Relaxed surfaces of ZrSe2 (P-3m1)

Miller indices refer to the conventional cell with roughly a = 3.8 Å, c = 6.4 Å. A slab's termination, or an adsorbate's site, needn't be the most stable one. Unless it was free, the lattice is the bulk crystal's, which may come from another functional.

A (0001) slab (4 Se and 2 Zr atoms), relaxed in RPBE:
6
Lattice="3.7214 0 0 -1.8607 3.2229 0 0 0 24.1452" pbc="T T F"
Se 1.861 1.074 6.285
Zr 0 0 7.92
Se 0 2.149 9.555
Se 1.861 1.074 14.59
Zr 0 0 16.225
Se 0 2.149 17.861

A (0001) slab with N added as an adsorbate (1 N, 12 Se and 6 Zr atoms, net moment 0.8 μB), relaxed in RPBE with the first 9 atoms held:
19
Lattice="0 6.4457 0 -5.5822 3.2229 0 0 0 24.1452" pbc="T T F"
Se -1.861 1.074 5.035
Se -3.721 4.297 5.035
Se 0 4.297 5.035
Zr 0 0 6.67
Zr -1.861 3.223 6.67
Zr -3.721 6.446 6.67
Se -3.721 2.149 8.305
Se 0 2.149 8.305
Se -1.861 5.371 8.305
Se -2.258 7.298 12.701
Se -3.709 4.183 13.643
Se -0.088 4.375 13.643
N -1.705 1.16 14.47
Zr -3.538 6.551 15.019
Zr -1.779 3.17 15.346
Zr -0.005 0.094 15.362
Se -1.893 5.367 16.918
Se -5.407 5.476 16.925
Se -3.731 8.567 16.92

A (0001) slab (12 Se and 6 Zr atoms), relaxed in RPBE with the first 9 atoms held:
18
Lattice="0 6.4457 0 -5.5822 3.2229 0 0 0 24.1452" pbc="T T F"
Se -1.861 1.074 5.035
Se -3.721 4.297 5.035
Se 0 4.297 5.035
Zr 0 0 6.67
Zr -1.861 3.223 6.67
Zr -3.721 6.446 6.67
Se -3.721 2.149 8.305
Se 0 2.149 8.305
Se -1.861 5.371 8.305
Se -1.662 1.002 13.357
Se -3.523 4.225 13.357
Se -5.384 7.448 13.357
Zr -5.381 3.149 14.991
Zr -1.659 3.149 14.991
Zr -3.52 6.372 14.991
Se -3.523 2.076 16.625
Se -5.384 5.299 16.625
Se -1.662 5.299 16.625

A (0001) slab with H added as an adsorbate (1 H, 12 Se and 6 Zr atoms, net moment 0.5 μB), relaxed in RPBE with the first 9 atoms held:
19
Lattice="0 6.4457 0 -5.5822 3.2229 0 0 0 24.1452" pbc="T T F"
Se -1.861 1.074 5.035
Se -3.721 4.297 5.035
Se 0 4.297 5.035
Zr 0 0 6.67
Zr -1.861 3.223 6.67
Zr -3.721 6.446 6.67
Se -3.721 2.149 8.305
Se 0 2.149 8.305
Se -1.861 5.371 8.305
Se -0.073 4.238 13.263
Se -3.814 4.276 13.252
Se -1.91 7.501 13.266
Zr -2.011 3.238 14.848
Zr -0.093 6.355 14.888
Zr -3.756 6.462 14.887
Se -1.934 5.33 16.563
Se -3.786 8.565 16.564
Se -5.468 5.228 16.748
H -1.232 2.729 16.918

A (0001) slab with H added as an adsorbate (1 H, 12 Se and 6 Zr atoms, net moment 0.3 μB), relaxed in RPBE with the first 9 atoms held:
19
Lattice="0 6.4457 0 -5.5822 3.2229 0 0 0 24.1452" pbc="T T F"
Se -1.861 1.074 5.035
Se -3.721 4.297 5.035
Se 0 4.297 5.035
Zr 0 0 6.67
Zr -1.861 3.223 6.67
Zr -3.721 6.446 6.67
Se -3.721 2.149 8.305
Se 0 2.149 8.305
Se -1.861 5.371 8.305
Se -3.719 4.284 13.225
Se -0.09 4.284 13.224
Se -1.905 7.427 13.224
Zr -1.904 3.065 14.832
Zr -5.524 3.242 14.832
Zr -3.868 6.466 14.831
Se -1.905 5.332 16.43
Se -0.043 2.109 16.53
Se -3.765 8.555 16.53
H -1.903 5.333 17.911

A (10-11) slab (12 Se and 6 Zr atoms), relaxed in r2SCAN+D4:
18
Lattice="3.7962 0 0 1.8981 7.0745 0 0 0 32.9503" pbc="T T F"
Se 3.796 3.774 7.462
Zr 1.898 3.848 9.189
Se 1.898 1.567 10.407
Se 3.796 4.88 10.901
Zr 3.796 2.539 12.135
Se 3.796 0.097 13.309
Se 1.898 3.37 13.821
Zr 1.898 0.937 15.012
Se 3.796 5.632 16.241
Se 3.796 1.841 16.71
Zr 1.898 6.536 17.939
Se 1.898 4.103 19.13
Se 1.898 0.302 19.641
Zr 3.796 4.934 20.815
Se 3.796 2.593 22.049
Se 1.898 5.907 22.543
Zr 1.898 3.626 23.761
Se 3.796 3.699 25.488

A (20-21) slab (20 Se and 10 Zr atoms), relaxed in r2SCAN+D4:
30
Lattice="3.7962 0 0 1.8981 12.9525 0 0 0 32.224" pbc="T T F"
Se 3.796 4.596 7.305
Se 3.796 10.442 8.946
Zr 1.898 5.06 8.969
Se 3.796 6.449 10.405
Zr 1.898 11.008 10.584
Se 1.898 3.105 10.663
Se 3.796 12.452 11.959
Zr 3.796 4.438 12.126
Se 1.898 9.127 12.344
Se 1.898 5.626 13.59
Se 3.796 2.32 13.82
Zr 3.796 10.503 13.76
Se 1.898 11.715 15.204
Zr 1.898 3.531 15.289
Se 3.796 8.407 15.471
Se 3.796 4.763 16.753
Zr 1.898 9.639 16.935
Se 1.898 1.455 17.02
Se 3.796 10.851 18.404
Zr 3.796 2.668 18.464
Se 1.898 7.544 18.634
Se 1.898 4.044 19.88
Zr 3.796 8.732 20.098
Se 3.796 0.719 20.265
Zr 1.898 2.163 21.64
Se 1.898 10.065 21.561
Se 3.796 6.721 21.819
Se 3.796 2.729 23.278
Zr 1.898 8.11 23.255
Se 3.796 8.574 24.919

A (10-10) slab (10 Se and 5 Zr atoms), relaxed in r2SCAN+D4:
15
Lattice="3.7962 0 0 0 6.2642 0 0 0 30.3421" pbc="T T F"
Se 0 5.042 7.24
Zr 1.898 6.013 8.675
Se 0 1.49 9.65
Se 1.898 4.63 10.852
Zr 0 0.053 11.877
Se 1.898 1.581 12.982
Se 0 4.712 14.065
Zr 1.898 0 15.171
Se 0 1.553 16.277
Se 1.898 4.683 17.36
Zr 0 6.211 18.465
Se 1.898 1.635 19.491
Se 0 4.774 20.692
Zr 1.898 0.251 21.667
Se 0 1.223 23.102

A (10-12) slab (14 Se and 7 Zr atoms), relaxed in r2SCAN+D4:
21
Lattice="3.7962 0 0 0 9.0815 0 0 0 32.3839" pbc="T T F"
Se 0 2.307 7.683
Zr 1.898 1.794 9.335
Se 1.898 8.323 9.748
Se 0 2.219 11.287
Zr 0 8.687 11.698
Se 0 5.991 12.015
Se 1.898 8.923 13.564
Zr 1.898 6.234 13.905
Se 1.898 3.582 14.304
Se 0 6.542 15.794
Zr 0 3.881 16.192
Se 0 1.22 16.59
Se 1.898 4.18 18.08
Zr 1.898 1.528 18.478
Se 1.898 7.921 18.82
Se 0 1.772 20.369
Zr 0 8.156 20.686
Se 0 5.543 21.097
Se 1.898 8.521 22.636
Zr 1.898 5.968 23.049
Se 0 5.455 24.701

A (31-40) slab (24 Se and 12 Zr atoms), relaxed in r2SCAN+D4:
36
Lattice="6.2642 0 0 0 13.6874 0 0 0 26.2457" pbc="T T F"
Se 5.306 13.168 7.194
Se 4.967 3.167 8.141
Se 1.381 9.066 8.422
Zr 0.147 11.275 8.486
Zr 6.014 1.076 9.153
Se 4.688 6.776 9.24
Se 1.633 12.821 9.822
Zr 5.908 4.665 10.015
Se 4.732 10.606 10.257
Se 1.45 2.648 10.529
Zr 0.016 8.304 10.527
Se 4.63 0.534 11.268
Se 1.485 6.212 11.294
Zr 0.041 12.131 11.957
Se 4.592 4.145 12.163
Se 1.566 9.987 12.309
Zr 0.042 2.069 12.733
Se 4.697 7.88 12.835
Se 1.567 0.017 13.411
Zr 6.222 5.828 13.513
Se 4.698 11.597 13.937
Se 1.672 3.751 14.083
Zr 6.223 9.453 14.288
Se 4.779 1.684 14.952
Se 1.634 7.363 14.977
Se 4.814 5.249 15.717
Zr 6.248 13.28 15.718
Se 1.532 10.978 15.989
Zr 0.356 3.232 16.231
Se 4.632 8.763 16.424
Se 1.576 1.121 17.006
Zr 0.25 6.821 17.093
Zr 6.117 10.309 17.76
Se 4.883 12.518 17.824
Se 1.297 4.73 18.104
Se 0.958 8.416 19.052

A (10-13) slab (18 Se and 9 Zr atoms), relaxed in r2SCAN+D4:
27
Lattice="3.7962 0 0 1.8981 11.6839 0 0 0 32.9176" pbc="T T F"
Se 3.796 1.298 7.828
Se 3.796 9.562 9.24
Zr 1.898 0.462 9.343
Se 1.898 6.826 11.011
Zr 1.898 9.529 11.221
Se 3.796 0.489 11.339
Se 3.796 4.017 12.769
Zr 3.796 6.701 12.913
Se 3.796 9.4 13.1
Se 1.898 1.245 14.551
Zr 1.898 3.932 14.683
Se 1.898 6.621 14.826
Se 1.898 10.159 16.329
Zr 3.796 1.167 16.459
Se 3.796 3.858 16.589
Se 3.796 7.396 18.092
Zr 3.796 10.085 18.234
Se 1.898 1.088 18.366
Se 1.898 4.617 19.817
Zr 1.898 7.316 20.005
Se 1.898 10 20.148
Se 3.796 1.844 21.578
Zr 3.796 4.488 21.696
Se 3.796 7.191 21.906
Zr 1.898 1.872 23.575
Se 1.898 4.455 23.677
Se 3.796 1.035 25.089

A (30-31) slab (22 Se and 11 Zr atoms), relaxed in r2SCAN+D4:
33
Lattice="3.7962 0 0 1.8981 19.0779 0 0 0 28.493" pbc="T T F"
Se 3.796 4.833 7.237
Se 3.796 10.801 8.424
Zr 1.898 5.442 8.853
Se 3.796 16.92 9.463
Zr 1.898 11.519 10.001
Se 3.796 6.951 10.167
Se 1.898 3.639 10.705
Zr 1.898 17.64 11.041
Se 3.796 13.075 11.252
Se 1.898 9.795 11.913
Zr 3.796 5.101 12.05
Se 1.898 0.113 12.29
Se 1.898 15.911 12.964
Zr 3.796 11.296 13.21
Se 1.898 6.377 13.425
Se 3.796 3.103 13.91
Zr 3.796 17.378 14.246
Se 1.898 12.576 14.583
Se 3.796 9.302 15.068
Zr 1.898 4.383 15.283
Se 1.898 18.846 15.529
Se 3.796 15.566 16.203
Zr 1.898 10.578 16.443
Se 3.796 5.883 16.58
Se 1.898 2.603 17.241
Zr 1.898 17.116 17.452
Se 3.796 12.039 17.788
Se 1.898 8.728 18.326
Zr 3.796 4.16 18.492
Se 3.796 17.836 19.029
Zr 3.796 10.237 19.639
Se 1.898 4.878 20.069
Se 1.898 10.846 21.256

A (03-31) slab (22 Se and 11 Zr atoms), relaxed in r2SCAN+D4:
33
Lattice="3.7962 0 0 -1.8981 19.0779 0 0 0 27.4144" pbc="T T F"
Se 0 5.315 7.194
Se 1.898 18.224 8.236
Zr 1.898 6.514 8.449
Se 0 8.402 9.106
Se 1.898 11.994 9.363
Zr 1.898 0.345 9.489
Se 0 2.227 10.157
Zr 0 13.219 10.594
Se 1.898 5.527 10.827
Se 1.898 15.094 11.256
Zr 0 7.379 11.537
Se 0 18.427 11.862
Se 1.898 9.05 12.389
Zr 0 1.193 12.592
Se 0 12.233 12.985
Se 1.898 2.863 13.442
Zr 1.898 14.04 13.707
Se 0 6.14 13.972
Se 0 15.848 14.429
Zr 1.898 7.81 14.822
Se 1.898 19.031 15.025
Se 0 9.654 15.552
Zr 1.898 1.624 15.877
Se 1.898 12.987 16.158
Se 0 3.476 16.587
Zr 0 14.862 16.82
Se 1.898 6.776 17.257
Zr 0 8.658 17.926
Se 1.898 16.087 18.051
Se 1.898 0.601 18.309
Zr 0 2.49 18.965
Se 1.898 9.857 19.179
Se 1.898 3.688 20.221

A (02-21) slab (20 Se and 10 Zr atoms), relaxed in r2SCAN+D4:
30
Lattice="3.7962 0 0 -1.8981 12.9525 0 0 0 30.6353" pbc="T T F"
Se 0 5.369 7.166
Zr 1.898 6.674 8.313
Se 0 8.608 8.808
Se 1.898 12.214 8.781
Zr 1.898 0.59 9.9
Se 0 2.525 10.384
Se 1.898 5.891 10.768
Zr 0 7.79 11.32
Se 1.898 9.547 12.003
Se 0 12.782 12.363
Zr 0 1.729 12.913
Se 1.898 3.482 13.594
Se 0 6.783 13.844
Zr 1.898 8.564 14.517
Se 0 10.342 15.205
Se 0 0.724 15.43
Zr 1.898 2.502 16.118
Se 0 4.283 16.791
Se 1.898 7.583 17.041
Zr 0 9.337 17.723
Se 1.898 11.236 18.272
Se 1.898 1.519 18.632
Zr 0 3.276 19.315
Se 1.898 5.175 19.867
Se 0 8.541 20.251
Zr 1.898 10.476 20.735
Se 0 2.457 21.827
Se 0 11.805 21.855
Zr 1.898 4.392 22.322
Se 0 5.697 23.469

A (03-32) slab (22 Se and 11 Zr atoms), relaxed in r2SCAN+D4:
33
Lattice="3.7962 0 0 0 19.9095 0 0 0 26.379" pbc="T T F"
Se 0 5.436 7.119
Zr 1.898 6.818 8.171
Se 1.898 12.384 8.18
Se 0 8.785 8.524
Zr 0 13.786 9.209
Se 0 19.37 9.223
Se 1.898 15.755 9.546
Zr 1.898 0.865 10.245
Se 0 2.822 10.602
Se 1.898 6.218 10.673
Zr 0 8.16 11.086
Se 1.898 9.94 11.66
Se 0 13.212 11.716
Zr 1.898 15.155 12.117
Se 0 16.936 12.687
Se 1.898 0.273 12.765
Zr 0 2.171 13.189
Se 1.898 4.07 13.614
Se 0 7.317 13.692
Zr 1.898 9.097 14.262
Se 0 11.041 14.663
Se 1.898 14.312 14.719
Zr 0 16.093 15.293
Se 1.898 18.035 15.706
Se 0 1.521 15.777
Zr 1.898 3.478 16.133
Se 1.898 8.498 16.833
Se 0 4.883 17.156
Zr 0 10.467 17.17
Se 0 15.467 17.855
Se 1.898 11.868 18.199
Zr 1.898 17.435 18.208
Se 0 18.817 19.26

A (01-11) slab (12 Se and 6 Zr atoms), relaxed in r2SCAN+D4:
18
Lattice="3.7962 0 0 -1.8981 7.0745 0 0 0 30.0415" pbc="T T F"
Se 0 5.331 7.143
Zr 1.898 6.872 7.948
Se 1.898 1.794 7.978
Se 1.898 6.69 10.516
Zr 1.898 1.594 10.614
Se 0 3.452 10.884
Se 1.898 1.175 13.301
Zr 0 3.054 13.569
Se 1.898 4.956 13.815
Se 0 2.683 16.227
Zr 1.898 4.585 16.472
Se 0 6.464 16.741
Se 1.898 4.187 19.157
Zr 0 6.045 19.428
Se 0 0.949 19.525
Zr 0 0.767 22.094
Se 0 5.845 22.063
Se 1.898 2.308 22.899

A (01-13) slab (18 Se and 9 Zr atoms), relaxed in r2SCAN+D4:
27
Lattice="3.7962 0 0 -1.8981 11.6839 0 0 0 30.5675" pbc="T T F"
Se 1.898 1.632 7.561
Se 0 9.848 8.626
Zr 1.898 11.588 8.555
Se 0 4.558 9.221
Zr 1.898 2.822 9.935
Se 0 1.062 10.852
Se 1.898 7.336 11.003
Zr 0 5.577 11.745
Se 1.898 3.806 12.457
Se 0 10.102 12.779
Zr 1.898 8.339 13.498
Se 0 6.569 14.236
Se 0 1.186 14.566
Zr 0 11.101 15.284
Se 1.898 9.331 16.001
Se 1.898 3.949 16.332
Zr 0 2.179 17.07
Se 1.898 0.415 17.789
Se 0 6.712 18.111
Zr 1.898 4.94 18.822
Se 0 3.182 19.564
Se 1.898 9.456 19.715
Zr 0 7.695 20.632
Se 1.898 5.96 21.346
Se 1.898 0.67 21.942
Zr 1.898 10.613 22.013
Se 0 8.886 23.007

A (02-23) slab (40 Se and 20 Zr atoms), relaxed in r2SCAN+D4:
60
Lattice="3.7962 0 0 0 31.8894 0 0 0 28.1296" pbc="T T F"
Se 1.898 30.047 7.365
Se 1.898 1.788 7.5
Zr 0 31.715 7.86
Se 1.898 7.156 8.64
Se 0 23.124 8.6
Se 1.898 10.783 8.795
Se 0 26.754 8.801
Zr 0 8.822 9.149
Zr 1.898 24.785 9.118
Se 1.898 16.173 9.881
Zr 1.898 2.114 10.132
Se 0 3.987 10.061
Se 1.898 19.803 10.089
Se 0 0.144 10.411
Zr 0 17.833 10.408
Zr 1.898 11.098 11.431
Se 0 12.977 11.351
Zr 0 27.018 11.434
Se 1.898 28.897 11.37
Se 0 9.129 11.701
Se 1.898 25.054 11.678
Se 1.898 5.991 12.673
Zr 1.898 20.069 12.718
Se 0 21.938 12.676
Se 1.898 2.179 12.843
Zr 0 4.078 12.773
Se 0 18.099 12.966
Se 1.898 14.975 13.98
Se 0 30.889 13.993
Se 1.898 11.168 14.137
Zr 0 13.075 14.054
Se 0 27.082 14.15
Zr 1.898 28.983 14.076
Se 1.898 23.959 15.164
Se 0 7.989 15.287
Zr 1.898 6.09 15.357
Zr 0 21.988 15.412
Se 0 4.177 15.457
Se 1.898 20.12 15.453
Se 1.898 1.039 16.428
Se 0 17.004 16.452
Zr 1.898 15.039 16.695
Zr 0 30.959 16.698
Se 0 13.161 16.76
Se 1.898 29.081 16.778
Se 1.898 10.024 17.718
Zr 1.898 24.224 17.722
Zr 0 8.054 17.998
Se 0 22.254 18.04
Se 1.898 6.181 18.069
Se 0 25.884 18.249
Zr 1.898 1.346 18.981
Zr 0 17.272 19.011
Se 1.898 15.303 19.329
Se 0 31.274 19.334
Se 0 3.012 19.49
Se 1.898 18.934 19.529
Zr 1.898 10.342 20.27
Se 0 8.38 20.63
Se 0 12.01 20.765
